Relaxed point defects in LaBiO3 (R3c)

Each is one defect in a periodic cell, named by the atoms that it adds and removes. Nearby atoms may have rearranged, and its site needn't be the most stable one. Unless it was free, the lattice is the bulk crystal's, which may come from another functional.

One interstitial C atom (Bi12CLa12O36, charge -1, atomic moments summing to 0.6 μB), loosely relaxed in r2SCAN:
61
Lattice="-3.1715 1.8311 -9.8322 -6.343 -7.3243 -4.9161 -9.5145 5.4932 0" pbc="T T T"
O -10.35 -4.031 -12.877
O -13.629 -1.357 -12.923
O -17.381 -0.054 -12.881
La -9.537 -1.861 -12.27
La -15.863 -1.819 -12.29
Bi -12.699 0.084 -11.552
Bi -6.461 0.066 -11.442
O -14.665 2.869 -11.172
O -11.835 2.348 -10.49
O -11.843 5.232 -10.474
O -11.276 -1.8 -10.416
O -15.058 -0.413 -10.363
O -8.73 -0.406 -10.421
O -8.797 -3.352 -10.329
C -14.631 3.893 -10.322
La -9.56 1.841 -9.919
La -12.665 -3.637 -9.849
La -6.563 -3.879 -9.677
Bi -6.385 3.593 -8.968
Bi -9.615 -1.811 -8.931
Bi -12.706 3.789 -8.946
O -4.085 0.389 -8.06
O -10.481 0.462 -8.054
O -7.806 1.62 -8.137
O -10.033 3.325 -8.057
O -10.975 -3.664 -7.967
O -7.338 -2.359 -7.857
O -13.483 -2.171 -7.938
O -14.242 1.81 -7.926
O -7.156 -5.275 -7.793
La -6.387 -0.158 -7.566
La -9.502 -5.47 -7.386
La -12.725 0.044 -7.396
Bi -9.413 1.77 -6.608
Bi -12.663 -3.624 -6.491
Bi -3.25 1.771 -6.548
Bi -6.323 -3.683 -6.388
O -8.024 -0.141 -5.754
O -5.425 -1.446 -5.687
O -5.658 1.522 -5.707
O -11.768 -1.409 -5.57
O -8.708 -4.076 -5.451
O -14.318 -0.023 -5.478
O -11.855 1.492 -5.541
O -8.582 3.986 -5.489
O -11.145 5.401 -5.541
La -9.457 -1.856 -5.028
La -15.838 -1.773 -4.954
La -12.67 3.679 -4.963
Bi -6.242 0.027 -4.223
Bi -12.57 0.04 -4.062
Bi -9.507 5.392 -4.035
O -4.047 -0.031 -3.504
O -10.111 -0.284 -3.309
O -4.16 -3.18 -3.141
O -7.813 -1.955 -3.091
O -7.137 2.243 -3.068
O -11.059 3.593 -3.079
La -9.428 1.874 -2.539
O -4.83 1.718 -0.666
O -2.292 0.366 -0.558

One interstitial C atom (Bi12CLa12O36, charge +1, atomic moments summing to 0.7 μB), loosely relaxed in r2SCAN:
61
Lattice="-3.1715 1.8311 -9.8322 -6.343 -7.3243 -4.9161 -9.5145 5.4932 0" pbc="T T T"
Bi -12.656 -3.565 -13.973
O -10.261 -4.002 -12.957
O -13.518 -1.502 -12.983
O -17.26 -0.03 -12.961
La -9.428 -1.812 -12.397
Bi -9.436 -5.456 -11.467
Bi -12.608 -0.038 -11.528
O -14.308 3.381 -10.652
O -8.542 -3.185 -10.581
O -11.212 -1.929 -10.562
O -11.705 2.207 -10.576
O -8.819 -0.384 -10.506
Bi -6.465 0.342 -10.529
O -15.016 -0.417 -10.432
La -15.847 1.801 -9.911
La -9.484 1.821 -9.79
Bi -12.706 3.614 -9.201
Bi -9.535 -1.875 -9.059
O -7.291 -5.067 -8.098
O -11.054 -3.778 -8.073
O -13.503 -2.212 -8.062
O -7.172 -2.129 -8.019
O -10.348 0.329 -7.967
O -14.164 1.831 -7.997
O -3.968 0.337 -7.871
O -10.421 3.295 -7.918
O -7.835 1.911 -7.838
La -12.703 -0.023 -7.492
La -9.481 5.471 -7.472
La -6.333 0.057 -7.271
Bi -6.413 -3.647 -6.605
Bi -9.547 1.839 -6.477
O -8.77 -3.981 -5.663
O -11.966 1.469 -5.697
O -11.147 5.469 -5.701
O -5.524 -1.466 -5.583
O -14.369 -0.072 -5.602
La -12.715 3.692 -5.617
O -8.674 4.018 -5.554
O -11.84 -1.421 -5.527
O -7.994 0.004 -5.388
O -5.447 1.455 -5.443
La -9.527 -1.805 -5.023
La -6.357 3.622 -5.034
La -15.784 -1.834 -4.95
Bi -12.688 0.016 -4.175
Bi -9.562 5.481 -4.156
Bi -6.318 -0.033 -4.032
O -3.521 -0.517 -3.471
O -11.394 3.395 -3.388
O -4.066 -2.74 -3.316
O -7.812 -1.943 -3.171
O -10.308 -0.403 -3.171
O -7.284 2.17 -3.164
C -3.156 -1.767 -2.953
La -9.62 1.803 -2.654
La -3.194 1.799 -2.581
Bi -6.418 3.592 -1.73
O -2.137 0.478 -0.766
O -8.826 3.315 -0.816
O -4.829 1.746 -0.655

One interstitial C atom (Bi12CLa12O36, charge +3, atomic moments summing to 0.8 μB), loosely relaxed in r2SCAN:
61
Lattice="-3.1715 1.8311 -9.8322 -6.343 -7.3243 -4.9161 -9.5145 5.4932 0" pbc="T T T"
La -18.977 0.004 -14.731
Bi -12.617 -3.684 -13.96
O -10.235 -4.003 -12.882
O -13.43 -1.542 -12.857
O -17.251 0.008 -12.876
La -9.54 -1.845 -12.507
La -15.79 -1.837 -12.379
Bi -9.404 -5.542 -11.412
Bi -12.622 -0.11 -11.396
O -8.18 -2.744 -10.557
O -14.231 3.549 -10.606
O -11.161 -1.962 -10.497
O -14.906 -0.519 -10.471
O -11.68 2.247 -10.539
O -11.852 5.173 -10.545
O -8.534 -0.554 -10.351
La -15.513 1.662 -10.013
C -7.969 -1.642 -9.918
La -9.446 1.863 -9.862
Bi -12.574 3.647 -9.105
O -7.127 -1.641 -8.929
Bi -10.334 -1.826 -8.508
O -7.248 -4.91 -8.169
O -11.103 -3.873 -8.11
O -10.526 0.518 -8.101
O -14.178 1.843 -8.074
O -10.254 3.345 -8.099
O -13.567 -2.234 -8.015
O -7.824 1.785 -7.963
O -3.946 0.422 -7.874
La -9.487 -5.492 -7.453
La -12.803 0.019 -7.361
La -6.287 0.111 -7.361
Bi -9.571 1.846 -6.569
Bi -6.333 -3.796 -6.543
O -11.205 5.442 -5.661
O -5.542 -1.462 -5.6
O -14.608 0.134 -5.602
O -11.923 1.463 -5.58
O -8.726 3.962 -5.553
O -8.621 -3.991 -5.532
O -11.892 -1.426 -5.498
O -8.067 -0.055 -5.489
O -5.509 1.452 -5.546
La -6.443 3.541 -5.056
La -12.747 3.661 -5.11
La -9.546 -1.853 -4.865
Bi -6.33 -0.031 -4.086
Bi -9.559 5.382 -4.118
Bi -12.621 0.043 -4.028
O -10.913 3.514 -3.287
O -4.095 -3.161 -3.186
O -3.819 -0.315 -3.21
O -7.25 2.181 -3.166
O -7.811 -1.853 -3.06
O -10.495 -0.453 -3.007
La -9.481 1.705 -2.603
Bi -2.955 -1.797 -1.821
Bi -6.483 3.599 -1.665
O -2.155 0.402 -0.707
O -4.782 1.751 -0.641

One interstitial Fe atom (Bi12FeLa12O36, charge +2, atomic moments summing to 3.8 μB), loosely relaxed in r2SCAN:
61
Lattice="-3.1715 1.8311 -9.8322 -6.343 -7.3243 -4.9161 -9.5145 5.4932 0" pbc="T T T"
Bi -12.783 -3.515 -14.026
O -13.586 -1.536 -12.98
O -10.265 -3.901 -12.905
O -17.333 -0.088 -12.917
La -9.491 -1.765 -12.239
Bi -9.528 -5.404 -11.479
Bi -12.72 -0.01 -11.493
Bi -6.273 -0.08 -11.407
O -14.355 3.563 -10.629
O -11.807 5.018 -10.571
O -15.044 -0.376 -10.451
O -11.823 2.125 -10.525
O -8.652 -3.263 -10.423
O -11.165 -1.759 -10.357
O -8.635 -0.338 -10.387
La -12.703 -3.595 -9.905
La -15.868 1.821 -9.946
La -9.538 1.791 -9.88
La -12.614 7.099 -9.843
Bi -12.648 3.591 -9.107
Bi -9.478 -1.822 -8.94
O -6.841 -1.895 -8.196
O -14.11 1.716 -8.152
O -7.366 -4.998 -8.092
O -11.051 -3.694 -8.105
O -13.512 -2.265 -8.015
O -10.372 0.376 -7.986
O -4.136 0.494 -8.041
O -7.918 2.046 -7.988
O -10.457 3.336 -8.015
La -12.69 -0.077 -7.479
La -6.426 0.341 -7.43
La -9.54 5.48 -7.347
Fe -5.442 -2.487 -7.152
Bi -9.642 1.903 -6.535
Bi -6.888 -4.499 -6.095
O -9.01 -3.836 -5.754
O -5.365 -1.415 -5.659
O -14.431 -0.232 -5.673
O -11.834 -1.45 -5.593
O -11.979 1.466 -5.591
O -8.029 0.087 -5.544
O -5.506 1.541 -5.509
O -8.711 4.035 -5.471
O -11.221 5.49 -5.467
La -9.552 -1.686 -4.999
La -12.619 3.685 -4.876
Bi -12.728 -0.047 -4.134
Bi -6.386 0.07 -4.076
Bi -9.533 5.497 -4.028
O -7.866 -1.857 -3.13
O -10.44 -0.379 -3.127
O -3.997 -0.44 -3.056
O -7.161 2.106 -3.123
O -10.951 3.614 -3.079
O -3.975 -3.303 -2.945
La -3.344 1.774 -2.747
La -9.514 1.788 -2.599
Bi -6.314 3.619 -1.658
O -1.865 0.894 -0.876
O -4.825 1.645 -0.77

One interstitial Fe atom (Bi12FeLa12O36, charge +4, atomic moments summing to 3.8 μB), loosely relaxed in r2SCAN:
61
Lattice="-3.1715 1.8311 -9.8322 -6.343 -7.3243 -4.9161 -9.5145 5.4932 0" pbc="T T T"
La -18.853 -0.019 -14.67
Bi -12.677 -3.628 -13.951
O -10.324 -4.118 -12.889
O -13.462 -1.624 -12.903
O -17.227 -0.066 -12.849
La -9.713 -1.892 -12.519
Bi -9.418 -5.52 -11.393
Bi -12.649 -0.113 -11.432
O -14.999 3.368 -11.102
Fe -7.206 -1.56 -10.845
O -8.331 -3.131 -10.732
O -8.763 -0.418 -10.602
O -11.166 -1.94 -10.49
O -14.888 -0.651 -10.509
O -12.101 5.031 -10.456
O -11.928 2.18 -10.447
La -9.523 1.813 -9.952
La -15.615 1.444 -9.85
Bi -9.592 -1.741 -9.002
O -6.948 -1.562 -9.038
Bi -12.51 3.594 -8.871
O -10.407 0.187 -8.104
O -7.887 1.745 -8.086
O -10.445 3.271 -8.147
O -7.279 -4.877 -8.036
O -14.133 1.707 -7.961
O -11.128 -3.483 -7.904
O -13.679 -2.227 -7.861
O -3.922 0.375 -7.879
La -9.538 -5.187 -7.477
La -6.241 0.068 -7.41
La -9.469 5.41 -7.436
La -12.681 -0.097 -7.279
Bi -9.452 1.714 -6.547
Bi -6.225 -3.794 -6.44
O -11.181 5.321 -5.668
O -5.475 -1.451 -5.573
O -8.058 0.002 -5.553
O -8.689 -3.943 -5.498
O -14.535 0.163 -5.476
O -5.536 1.52 -5.499
O -8.713 3.805 -5.487
O -11.97 -1.46 -5.386
O -11.848 1.44 -5.449
La -12.693 3.642 -4.989
La -9.581 -1.822 -4.924
La -6.384 3.628 -4.9
Bi -6.338 0.002 -4.094
Bi -9.542 5.3 -4.093
Bi -12.603 0.021 -3.889
O -3.756 -0.092 -3.255
O -7.892 -1.828 -3.133
O -10.459 -0.472 -3.054
O -10.933 3.64 -3.149
O -7.249 2.154 -3.031
O -4.224 -3.101 -2.85
La -9.57 1.726 -2.488
Bi -2.82 -1.162 -1.702
Bi -6.463 3.611 -1.576
O -1.957 0.62 -0.864
O -4.795 1.695 -0.692

One interstitial Fe atom (Bi12FeLa12O36, atomic moments summing to 2.1 μB), loosely relaxed in r2SCAN:
61
Lattice="-3.1715 1.8311 -9.8322 -6.343 -7.3243 -4.9161 -9.5145 5.4932 0" pbc="T T T"
O -13.605 -1.401 -12.987
O -17.344 -0.072 -12.916
O -10.325 -4.003 -12.845
La -9.508 -1.818 -12.283
Bi -12.706 0.042 -11.548
Bi -9.496 -5.476 -11.435
Bi -6.337 -0.082 -11.433
O -11.772 2.225 -10.563
O -14.341 3.538 -10.649
O -11.877 5.138 -10.587
O -15.065 -0.344 -10.498
O -8.635 -3.258 -10.439
O -11.148 -1.754 -10.393
O -8.668 -0.329 -10.439
La -12.665 -3.557 -9.937
La -9.543 1.819 -9.907
La -6.355 -3.656 -9.841
La -12.727 7.192 -9.829
Bi -12.676 3.626 -9.108
Bi -6.453 3.724 -9.071
Bi -15.873 -1.795 -9.009
Bi -9.445 -1.806 -8.969
O -6.859 -1.869 -8.246
O -14.033 1.798 -8.187
O -7.385 -5.185 -8.12
O -11.02 -3.709 -8.088
O -13.446 -2.162 -8.088
O -10.341 0.407 -8.018
O -4.045 0.422 -8.012
O -7.906 2.015 -8.023
O -10.44 3.327 -8.028
La -12.642 -0.009 -7.484
La -6.368 0.299 -7.534
La -9.53 5.485 -7.42
Fe -5.497 -2.56 -6.982
Bi -12.677 -3.628 -6.606
Bi -9.575 1.915 -6.541
Bi -6.651 -4.437 -6.019
O -8.942 -3.973 -5.739
O -5.327 -1.192 -5.713
O -11.694 -1.433 -5.629
O -14.255 -0.309 -5.635
O -8.005 0.062 -5.636
O -11.914 1.469 -5.574
O -5.531 1.596 -5.563
O -8.64 4.057 -5.586
O -11.193 5.415 -5.543
La -9.446 -1.771 -5.05
La -12.655 3.656 -4.916
Bi -6.365 0.107 -4.155
Bi -12.621 -0.068 -4.136
O -7.826 -1.889 -3.156
O -10.277 -0.321 -3.205
O -7.194 2.23 -3.163
O -4.046 -3.316 -3.075
O -4.05 -0.429 -3.072
O -11.007 3.641 -3.107
La -3.312 1.761 -2.609
La -9.504 1.864 -2.604
O -4.936 1.777 -0.687
O -2.365 0.384 -0.598

One interstitial Fe atom (Bi12FeLa12O36, charge -2, atomic moments summing to 3.7 μB), loosely relaxed in r2SCAN:
61
Lattice="-3.1715 1.8311 -9.8322 -6.343 -7.3243 -4.9161 -9.5145 5.4932 0" pbc="T T T"
Bi -12.593 -3.578 -13.851
O -10.171 -4.013 -13.056
O -13.641 -1.384 -13.084
O -17.289 -0.016 -12.919
La -15.848 -1.791 -12.38
La -9.478 -1.833 -12.424
Bi -9.407 -5.381 -11.474
Bi -12.575 -0.287 -11.503
O -11.669 -2.296 -11.442
O -8.118 -3.144 -10.875
O -8.507 -0.166 -10.763
O -14.873 -0.506 -10.484
O -14.238 3.605 -10.537
O -11.714 2.275 -10.441
O -11.78 5.155 -10.427
La -15.532 1.695 -10.022
La -12.681 -3.652 -9.87
La -9.471 1.814 -9.837
Fe -8.138 -1.661 -9.537
Bi -12.6 3.646 -9.012
O -6.759 -2.03 -8.294
Bi -10.318 -1.768 -8.252
O -7.153 -4.979 -8.094
O -11.116 -4.053 -8.11
O -3.962 0.483 -7.951
O -10.524 0.653 -7.98
O -14.054 1.755 -8.034
O -7.852 1.802 -7.956
O -10.305 3.401 -7.96
O -13.705 -2.296 -7.866
La -9.405 -5.413 -7.356
La -6.253 0.129 -7.406
La -12.759 -0.062 -7.256
Bi -6.266 -3.593 -6.636
Bi -9.518 1.895 -6.499
O -5.407 -1.355 -5.629
O -5.579 1.528 -5.579
O -11.176 5.544 -5.629
O -8.634 -3.957 -5.462
O -8.015 0.003 -5.479
O -14.517 0.158 -5.52
O -11.872 1.481 -5.495
O -8.653 4.029 -5.541
O -12.047 -1.409 -5.309
La -12.637 3.721 -5.11
La -15.785 -1.798 -4.981
La -9.601 -1.742 -4.95
Bi -6.305 0.018 -4.088
Bi -9.524 5.41 -4.08
Bi -12.7 0.12 -3.941
O -4.063 -3.02 -3.305
O -10.875 3.573 -3.272
O -7.789 -1.806 -3.164
O -3.746 -0.21 -3.218
O -10.481 -0.331 -3.057
O -7.26 2.096 -3.027
La -9.517 1.739 -2.524
Bi -3.128 -1.735 -1.781
Bi -6.407 3.533 -1.6
O -2.2 0.43 -0.629
O -4.805 1.77 -0.574

One interstitial Fe atom (Bi12FeLa12O36, charge -4, atomic moments summing to 2 μB), loosely relaxed in r2SCAN:
61
Lattice="-3.1715 1.8311 -9.8322 -6.343 -7.3243 -4.9161 -9.5145 5.4932 0" pbc="T T T"
Bi -12.779 -3.584 -13.939
O -13.591 -1.399 -13.031
O -17.351 -0.005 -12.789
O -10.46 -4.075 -12.573
La -9.557 -1.858 -12.354
Bi -12.624 0.135 -11.521
Bi -6.37 -0.064 -11.408
Bi -9.438 -5.463 -11.247
O -11.56 2.06 -10.861
O -15.132 -0.355 -10.632
O -8.67 -3.205 -10.546
O -11.17 -1.69 -10.476
O -14.413 3.676 -10.529
O -8.704 -0.289 -10.442
O -5.64 2.05 -10.283
La -12.589 -3.545 -10.026
La -6.44 -3.68 -9.842
La -9.563 1.844 -9.796
La -3.193 1.801 -9.746
Bi -16.001 -1.729 -9.135
O -7.879 -5.447 -9.011
Bi -9.449 -1.795 -8.997
Bi -12.974 3.734 -8.655
O -14.043 1.639 -8.409
O -10.923 -3.834 -8.261
O -7.08 -1.914 -8.3
O -13.233 -2.069 -8.156
O -3.978 0.42 -7.994
O -10.361 3.274 -7.953
O -10.317 0.393 -7.899
O -7.802 2.009 -7.898
La -6.319 0.178 -7.542
La -9.488 5.477 -7.519
La -12.648 0.061 -7.336
Fe -5.321 -2.573 -7.086
Bi -12.68 -3.568 -6.679
Bi -9.468 1.972 -6.437
Bi -6.656 -4.413 -5.845
O -9.056 -3.941 -5.764
O -5.378 -1.245 -5.736
O -7.984 0.024 -5.656
O -8.523 4.097 -5.696
O -11.147 5.12 -5.719
O -5.546 1.545 -5.575
O -11.72 -1.492 -5.511
O -14.159 -0.265 -5.478
O -11.821 1.428 -5.443
La -9.439 -1.772 -5.032
La -3.228 -1.902 -4.91
Bi -6.385 0.146 -4.148
Bi -12.551 -0.052 -3.994
O -7.225 2.276 -3.279
O -7.861 -1.918 -3.181
O -10.213 -0.232 -3.215
O -4.056 -3.36 -3.062
O -4.088 -0.397 -3.092
O -11.038 3.667 -3.07
La -3.216 1.757 -2.522
La -9.448 1.952 -2.348
O -8.483 3.695 -1.004
O -4.971 1.773 -0.564

One interstitial Fe atom (Bi12FeLa12O36, charge -3, atomic moments summing to 4.5 μB), loosely relaxed in r2SCAN:
61
Lattice="-3.1715 1.8311 -9.8322 -6.343 -7.3243 -4.9161 -9.5145 5.4932 0" pbc="T T T"
Bi -12.67 -3.429 -13.748
O -13.926 -1.697 -13.526
O -10.101 -3.986 -13.032
O -17.228 -0.029 -12.821
La -9.458 -1.794 -12.427
La -15.837 -1.818 -12.251
O -11.934 -2.346 -11.657
Bi -9.372 -5.32 -11.44
Bi -12.378 -0.222 -11.193
O -8.1 -3.123 -10.899
O -8.548 -0.157 -10.752
O -14.223 3.626 -10.556
O -11.756 2.238 -10.417
O -11.708 5.124 -10.37
O -14.771 -0.557 -10.332
La -15.526 1.698 -10.064
La -12.694 -3.64 -9.8
La -9.479 1.787 -9.784
Fe -8.087 -1.587 -9.566
Bi -12.632 3.639 -8.982
O -6.713 -1.976 -8.352
O -7.168 -4.913 -8.163
Bi -10.249 -1.844 -8.199
O -11.057 -4.1 -8.081
O -14.055 1.749 -8.119
O -3.945 0.49 -7.879
O -10.495 0.584 -7.933
O -7.916 1.855 -7.873
O -10.385 3.391 -7.867
O -13.656 -2.38 -7.842
La -12.772 -0.11 -7.361
La -6.272 0.173 -7.38
La -9.348 -5.492 -7.312
Bi -6.254 -3.611 -6.667
Bi -9.584 1.861 -6.427
O -5.424 -1.303 -5.666
O -14.605 0.109 -5.711
O -12.031 1.568 -5.65
O -5.612 1.573 -5.552
O -11.145 5.614 -5.498
O -8.531 -3.999 -5.416
O -12.052 -1.325 -5.399
O -8.015 -0.009 -5.447
O -8.691 3.982 -5.413
La -12.677 3.797 -5.155
La -15.738 -1.826 -4.942
La -9.651 -1.718 -4.789
Bi -6.287 0.04 -4.067
Bi -12.713 0.237 -4.042
Bi -9.52 5.419 -3.974
O -4.162 -2.997 -3.412
O -3.752 -0.222 -3.267
O -10.59 -0.017 -3.339
O -10.915 3.521 -3.299
O -7.768 -1.75 -3.049
O -7.184 2.068 -2.977
La -9.459 1.8 -2.509
Bi -3.07 -1.719 -1.809
Bi -6.286 3.482 -1.531
O -2.03 0.186 -0.875
O -4.787 1.604 -0.678

One interstitial Fe atom (Bi12FeLa12O36, charge -1, atomic moments summing to 2.9 μB), loosely relaxed in r2SCAN:
61
Lattice="-3.1715 1.8311 -9.8322 -6.343 -7.3243 -4.9161 -9.5145 5.4932 0" pbc="T T T"
O -13.523 -1.378 -12.958
O -17.313 -0.07 -12.877
O -10.308 -4.036 -12.812
La -9.524 -1.788 -12.305
Bi -12.707 0.088 -11.483
Bi -9.449 -5.479 -11.387
Bi -6.337 -0.056 -11.41
O -15.056 -0.344 -10.628
O -11.794 2.25 -10.557
O -14.333 3.599 -10.627
O -8.67 -3.175 -10.522
O -11.847 5.125 -10.512
O -11.175 -1.733 -10.383
O -8.671 -0.298 -10.42
La -6.422 -3.666 -9.931
La -12.673 -3.537 -9.92
La -9.561 1.834 -9.918
La -12.723 7.195 -9.797
Bi -16.004 -1.697 -9.129
Bi -12.686 3.64 -9.082
Bi -9.466 -1.773 -8.98
Bi -6.465 3.723 -8.979
O -7.784 -5.382 -8.926
O -6.881 -1.901 -8.274
O -14.143 1.718 -8.218
O -10.974 -3.763 -8.056
O -13.386 -2.167 -8.05
O -10.419 3.299 -8.081
O -10.393 0.4 -8.031
O -4.022 0.396 -8.016
O -7.923 1.962 -8.028
La -6.344 0.298 -7.562
La -9.481 5.452 -7.514
La -12.672 -0.021 -7.419
Fe -5.501 -2.575 -7.058
Bi -12.605 -3.625 -6.589
Bi -9.564 1.938 -6.551
Bi -6.601 -4.412 -5.761
O -5.326 -1.231 -5.788
O -8.57 4.025 -5.703
O -11.151 5.188 -5.727
O -8.954 -3.967 -5.628
O -11.666 -1.462 -5.56
O -7.984 0.076 -5.642
O -5.543 1.617 -5.614
O -14.207 -0.32 -5.526
O -11.932 1.46 -5.534
La -9.394 -1.756 -4.977
La -12.691 3.628 -4.893
Bi -6.341 0.16 -4.166
Bi -12.6 -0.072 -4.064
O -10.249 -0.274 -3.169
O -7.8 -1.764 -3.061
O -4.04 -0.388 -3.06
O -7.177 2.199 -3.148
O -11.006 3.7 -3.079
O -4.023 -3.319 -3.039
La -9.497 1.911 -2.571
La -3.16 1.779 -2.501
O -4.962 1.827 -0.557
O -2.413 0.326 -0.477

One interstitial Fe atom (Bi12FeLa12O36, charge +1, atomic moments summing to 2.9 μB), loosely relaxed in r2SCAN:
61
Lattice="-3.1715 1.8311 -9.8322 -6.343 -7.3243 -4.9161 -9.5145 5.4932 0" pbc="T T T"
Bi -12.787 -3.595 -13.983
O -13.62 -1.429 -12.964
O -10.315 -3.966 -12.881
O -17.354 -0.072 -12.927
La -9.523 -1.801 -12.245
Bi -9.514 -5.465 -11.462
Bi -12.73 0.023 -11.518
Bi -6.34 -0.081 -11.443
O -11.782 2.201 -10.551
O -14.353 3.559 -10.629
O -11.867 5.13 -10.571
O -8.65 -3.288 -10.409
O -11.167 -1.778 -10.374
O -15.062 -0.343 -10.449
O -8.673 -0.342 -10.421
La -12.671 -3.596 -9.916
La -6.352 -3.631 -9.863
La -9.539 1.815 -9.903
La -12.74 7.194 -9.828
Bi -12.643 3.649 -9.118
Bi -15.839 -1.837 -8.993
Bi -9.465 -1.82 -8.961
O -6.848 -1.901 -8.225
O -14.079 1.753 -8.165
O -11.022 -3.729 -8.08
O -13.47 -2.201 -8.077
O -10.366 0.4 -8.015
O -4.08 0.411 -8.013
O -7.911 1.999 -8.024
O -10.439 3.351 -8.028
O -7.281 -5.11 -7.947
La -12.653 -0.049 -7.488
La -6.413 0.272 -7.497
La -9.542 5.507 -7.381
Fe -5.335 -2.496 -7.066
Bi -12.676 -3.662 -6.599
Bi -9.605 1.901 -6.557
Bi -6.67 -4.374 -6.047
O -8.928 -3.929 -5.695
O -5.4 -1.35 -5.651
O -14.346 -0.27 -5.676
O -11.772 -1.444 -5.62
O -8.045 0.06 -5.592
O -11.942 1.476 -5.583
O -5.533 1.542 -5.554
O -8.663 4.049 -5.536
O -11.211 5.477 -5.493
La -9.513 -1.75 -5.005
La -12.644 3.685 -4.887
Bi -12.678 -0.048 -4.141
Bi -6.404 0.105 -4.119
O -10.373 -0.339 -3.159
O -7.198 2.173 -3.152
O -4.057 -3.317 -3.051
O -7.854 -1.887 -3.136
O -4.053 -0.412 -3.064
O -10.996 3.623 -3.099
La -9.528 1.83 -2.585
La -3.302 1.753 -2.589
O -4.915 1.766 -0.699
O -2.299 0.463 -0.648

One interstitial Fe atom (Bi12FeLa12O36, charge +3, atomic moments summing to 4.7 μB), loosely relaxed in r2SCAN:
61
Lattice="-3.1715 1.8311 -9.8322 -6.343 -7.3243 -4.9161 -9.5145 5.4932 0" pbc="T T T"
Bi -12.768 -3.481 -13.989
O -13.565 -1.585 -12.999
O -10.26 -3.873 -12.923
O -17.327 -0.073 -12.901
La -9.487 -1.742 -12.25
Bi -9.542 -5.376 -11.481
Bi -12.717 -0.006 -11.473
Bi -6.265 -0.089 -11.39
O -14.355 3.556 -10.621
O -8.664 -3.24 -10.453
O -15.031 -0.386 -10.474
O -11.847 2.088 -10.487
O -11.789 4.963 -10.519
O -8.616 -0.325 -10.379
O -11.173 -1.74 -10.346
La -15.88 1.806 -10.018
La -12.725 -3.58 -9.889
La -9.521 1.801 -9.876
La -12.572 7.072 -9.823
Bi -12.642 3.566 -9.091
Bi -9.487 -1.814 -8.949
O -7.437 -4.997 -8.223
O -6.798 -1.905 -8.185
O -11.054 -3.668 -8.085
O -14.169 1.667 -8.131
O -13.536 -2.289 -7.981
O -10.366 0.369 -7.986
O -4.164 0.512 -8.043
O -7.934 2.084 -7.97
O -10.491 3.334 -8.023
La -12.679 -0.101 -7.475
La -6.442 0.381 -7.414
La -9.546 5.474 -7.348
Fe -5.436 -2.504 -7.149
Bi -9.661 1.91 -6.529
Bi -6.901 -4.571 -6.233
O -8.926 -3.837 -5.72
O -5.321 -1.41 -5.706
O -14.486 -0.206 -5.673
O -11.857 -1.46 -5.583
O -11.998 1.457 -5.601
O -8.036 0.091 -5.534
O -5.516 1.559 -5.497
O -8.726 4.029 -5.466
O -11.227 5.487 -5.481
La -9.553 -1.684 -4.995
La -12.594 3.682 -4.863
Bi -12.729 -0.035 -4.124
Bi -6.405 0.088 -4.059
Bi -9.552 5.504 -4.035
O -7.874 -1.817 -3.119
O -10.474 -0.39 -3.12
O -7.151 2.074 -3.096
O -10.934 3.611 -3.067
O -3.996 -0.454 -3.043
O -3.95 -3.315 -2.917
La -3.39 1.767 -2.773
La -9.524 1.777 -2.587
Bi -6.305 3.617 -1.638
O -1.706 0.974 -0.96
O -4.78 1.654 -0.762

One interstitial S atom (Bi12La12O36S, charge -2), loosely relaxed in r2SCAN:
61
Lattice="-3.1715 1.8311 -9.8322 -6.343 -7.3243 -4.9161 -9.5145 5.4932 0" pbc="T T T"
Bi -12.648 -3.629 -13.938
O -10.412 -3.714 -13.257
O -17.422 -0.24 -13.283
O -13.502 -1.296 -12.806
La -15.799 -1.832 -12.419
La -9.485 -1.852 -12.235
Bi -6.307 0.021 -11.414
Bi -12.531 0.108 -11.373
O -16.391 -0.261 -10.657
O -11.595 2.481 -10.68
O -11.204 -1.852 -10.456
O -14.302 3.665 -10.508
O -8.616 -3.236 -10.295
O -8.713 -0.364 -10.341
La -12.603 -3.683 -9.943
La -9.435 1.852 -9.887
La -6.321 -3.621 -9.686
O -14.088 0.077 -9.355
Bi -12.491 4.035 -9.223
Bi -15.503 -1.499 -8.993
Bi -9.531 -1.841 -8.908
O -4.183 0.555 -8.272
O -11.066 -3.763 -8.073
O -10.056 3.344 -8.145
O -13.405 -2.143 -7.97
O -10.356 0.485 -7.878
O -7.688 1.709 -7.941
O -7.162 -5.037 -7.742
O -7.382 -2.164 -7.748
S -13.908 2.562 -7.5
La -6.243 -0.051 -7.26
La -12.623 0.007 -7.32
Bi -2.887 1.502 -6.65
Bi -9.398 1.881 -6.547
O -11.749 5.003 -6.305
Bi -6.649 -3.575 -6.206
O -8.919 -3.898 -5.605
O -8.467 4.433 -5.62
O -11.839 -1.516 -5.453
O -14.279 0.086 -5.514
O -5.473 1.409 -5.466
O -8.133 0.118 -5.408
O -5.683 -1.43 -5.265
O -11.635 1.375 -5.244
La -6.408 -7.096 -5.138
La -3.279 -1.976 -4.914
La -9.57 -1.712 -4.876
Bi -12.685 -0.07 -3.969
Bi -6.404 0.071 -3.911
O -7.363 2.393 -3.275
O -7.741 -1.855 -3.094
O -11.108 3.717 -3.115
O -4.055 -0.361 -3.047
O -10.35 -0.329 -3.008
O -4.022 -3.353 -2.924
La -9.629 1.919 -2.704
La -3.244 1.83 -2.556
Bi -6.475 3.629 -1.676
O -8.819 3.626 -1.077
O -2.361 0.505 -0.714
O -4.861 1.736 -0.748
